Relaxed structures: Pm-3m ScF3(110) on Fm-3m LiF(100)

2 cells of ScF3(110) on 6 of LiF(100), with [1-10] along [011]; the film is strained by +4.3% and −1.6% in the plane and +0.7% along its normal. The learned potential PET-MAD placed the film on the substrate, for up to three pairs of terminations. DFT then relaxed up to 6 Å on each side of the interface, with the rest of the substrate held and the rest of the film rigid, and the same atoms of each slab alone.

The interface (96 F, 54 Li and 14 Sc atoms), relaxed in r2SCAN+rVV10:
164
Lattice="5.6093 0 0 0 8.4139 0 0 0 51.2" pbc="T T F"
F 1.407 1.402 6.847
F 4.212 1.402 6.847
F 1.407 4.207 6.847
F 4.212 4.207 6.847
F 1.407 7.011 6.847
F 4.212 7.011 6.847
Li 0.002 2.803 6.929
Li 2.806 2.803 6.929
Li 0.002 5.607 6.929
Li 2.806 5.607 6.929
Li 0.002 8.412 6.929
Li 2.806 8.412 6.929
F 0.003 -0.001 8.873
F 2.807 -0.001 8.873
Li 1.407 1.404 8.863
Li 4.211 1.404 8.863
F 0.003 2.804 8.873
F 2.807 2.804 8.873
Li 1.407 4.209 8.863
Li 4.211 4.209 8.863
F 0.003 5.609 8.873
F 2.807 5.609 8.873
Li 1.407 7.013 8.863
Li 4.211 7.013 8.863
Li 0 0 10.862
Li 2.805 0 10.862
F 1.402 1.402 10.862
F 4.207 1.402 10.862
Li 0 2.805 10.862
Li 2.805 2.805 10.862
F 1.402 4.207 10.862
F 4.207 4.207 10.862
Li 0 5.609 10.862
Li 2.805 5.609 10.862
F 1.402 7.012 10.862
F 4.207 7.012 10.862
F 0 0 12.845
F 2.805 0 12.845
Li 1.402 1.402 12.845
Li 4.207 1.402 12.845
F 0 2.805 12.845
F 2.805 2.805 12.845
Li 1.402 4.207 12.845
Li 4.207 4.207 12.845
F 0 5.609 12.845
F 2.805 5.609 12.845
Li 1.402 7.012 12.845
Li 4.207 7.012 12.845
Li 0 0 14.829
Li 2.805 0 14.829
F 1.402 1.402 14.829
F 4.207 1.402 14.829
Li 0 2.805 14.829
Li 2.805 2.805 14.829
F 1.402 4.207 14.829
F 4.207 4.207 14.829
Li 0 5.609 14.829
Li 2.805 5.609 14.829
F 1.402 7.012 14.829
F 4.207 7.012 14.829
F 0 0 16.812
F 2.805 0 16.812
Li 1.402 1.402 16.812
Li 4.207 1.402 16.812
F 0 2.805 16.812
F 2.805 2.805 16.812
Li 1.402 4.207 16.812
Li 4.207 4.207 16.812
F 0 5.609 16.812
F 2.805 5.609 16.812
Li 1.402 7.012 16.812
Li 4.207 7.012 16.812
F 1.4 1.413 18.78
F 4.204 1.419 18.819
Li 2.809 2.806 18.796
Li 5.596 2.804 18.802
F 1.4 4.197 18.78
F 4.205 4.193 18.819
Li 2.804 5.615 18.812
Li 5.607 5.614 18.811
F 1.402 7.012 18.799
F 4.209 7.012 18.808
Li 2.805 8.41 18.811
Li 5.608 8.408 18.811
Li 1.401 1.394 20.683
Li 1.401 4.217 20.683
F 0.027 0.041 20.791
F 2.784 0.033 20.784
Li 4.188 1.413 20.842
Li 4.189 4.199 20.843
F 0.028 5.571 20.791
F 2.784 5.58 20.785
Li 1.424 7.013 20.847
Li 4.198 7.013 20.786
F 0.06 2.805 20.865
F 2.716 2.807 20.866
F 4.168 1.451 22.71
F 4.172 4.163 22.712
F 1.425 7.014 22.734
F 4.268 7.013 22.657
Li 5.554 5.663 22.792
Li 5.55 8.364 22.794
Li 2.897 2.81 23.019
Li 5.497 2.804 22.959
Li 2.926 5.714 22.95
Li 2.925 8.31 22.95
F 1.146 1.261 23.536
F 1.155 4.351 23.53
F 3.257 0.186 24.733
F 3.258 5.431 24.734
F 1.169 7.016 25.543
Sc 1.629 0.681 25.594
F 1.819 2.809 25.564
Sc 1.63 4.932 25.593
F 5.554 0.834 26.739
F 5.554 4.785 26.737
F 2.701 0.691 27.25
F 2.7 4.928 27.251
F 4.445 7.017 28.334
Sc 4.378 0.711 28.374
F 4.383 2.811 28.389
Sc 4.378 4.91 28.374
F 0.182 0.708 29.812
F 2.987 0.708 29.812
F 0.182 4.915 29.812
F 2.987 4.915 29.812
Sc 1.584 0.708 31.248
F 1.584 2.811 31.248
Sc 1.584 4.915 31.248
F 1.584 7.018 31.248
F 0.182 0.708 32.684
F 2.987 0.708 32.684
F 0.182 4.915 32.684
F 2.987 4.915 32.684
Sc 4.389 0.708 34.119
F 4.389 2.811 34.119
Sc 4.389 4.915 34.119
F 4.389 7.018 34.119
F 0.182 0.708 35.555
F 2.987 0.708 35.555
F 0.182 4.915 35.555
F 2.987 4.915 35.555
Sc 1.584 0.708 36.99
F 1.584 2.811 36.99
Sc 1.584 4.915 36.99
F 1.584 7.018 36.99
F 0.182 0.708 38.426
F 2.987 0.708 38.426
F 0.182 4.915 38.426
F 2.987 4.915 38.426
F 4.398 2.809 39.833
F 4.398 7.016 39.833
Sc 4.387 0.704 39.854
Sc 4.387 4.911 39.854
F 2.889 0.711 41.193
F 2.889 4.918 41.193
F 5.549 0.71 41.469
F 5.549 4.917 41.469
F 1.421 2.815 42.61
F 1.421 7.022 42.61
Sc 1.582 0.712 42.654
Sc 1.582 4.919 42.654
F 2.279 0.717 44.342
F 2.279 4.923 44.342

The strained slab of Pm-3m ScF3(110) alone (42 F and 14 Sc atoms), relaxed in r2SCAN+rVV10:
56
Lattice="5.6093 0 0 0 8.4139 0 0 0 33.6" pbc="T T F"
F 2.197 0.718 6.565
F 2.201 4.923 6.566
Sc 1.565 0.719 8.269
Sc 1.566 4.925 8.269
F 1.443 2.821 8.366
F 1.448 7.027 8.364
F 5.524 0.714 9.446
F 5.526 4.924 9.448
F 2.88 0.717 9.734
F 2.881 4.92 9.734
Sc 4.374 0.712 11.07
F 4.394 2.816 11.089
Sc 4.374 4.919 11.07
F 4.392 7.023 11.091
F 0.169 0.712 12.5
F 2.974 0.712 12.5
F 0.169 4.919 12.5
F 2.974 4.919 12.5
Sc 1.571 0.712 13.936
F 1.571 2.816 13.936
Sc 1.571 4.919 13.936
F 1.571 7.023 13.936
F 0.169 0.712 15.371
F 2.974 0.712 15.371
F 0.169 4.919 15.371
F 2.974 4.919 15.371
Sc 4.376 0.712 16.807
F 4.376 2.816 16.807
Sc 4.376 4.919 16.807
F 4.376 7.023 16.807
F 0.169 0.712 18.242
F 2.974 0.712 18.242
F 0.169 4.919 18.242
F 2.974 4.919 18.242
Sc 1.571 0.712 19.678
F 1.571 2.816 19.678
Sc 1.571 4.919 19.678
F 1.571 7.023 19.678
F 0.169 0.712 21.114
F 2.974 0.712 21.114
F 0.169 4.919 21.114
F 2.974 4.919 21.114
Sc 4.375 0.709 22.542
F 4.385 2.814 22.521
Sc 4.375 4.915 22.542
F 4.385 7.021 22.521
F 2.877 0.716 23.881
F 2.877 4.923 23.881
F 5.536 0.715 24.156
F 5.536 4.922 24.156
Sc 1.569 0.717 25.341
F 1.409 2.82 25.297
Sc 1.569 4.924 25.341
F 1.409 7.027 25.297
F 2.266 0.721 27.03
F 2.266 4.928 27.03
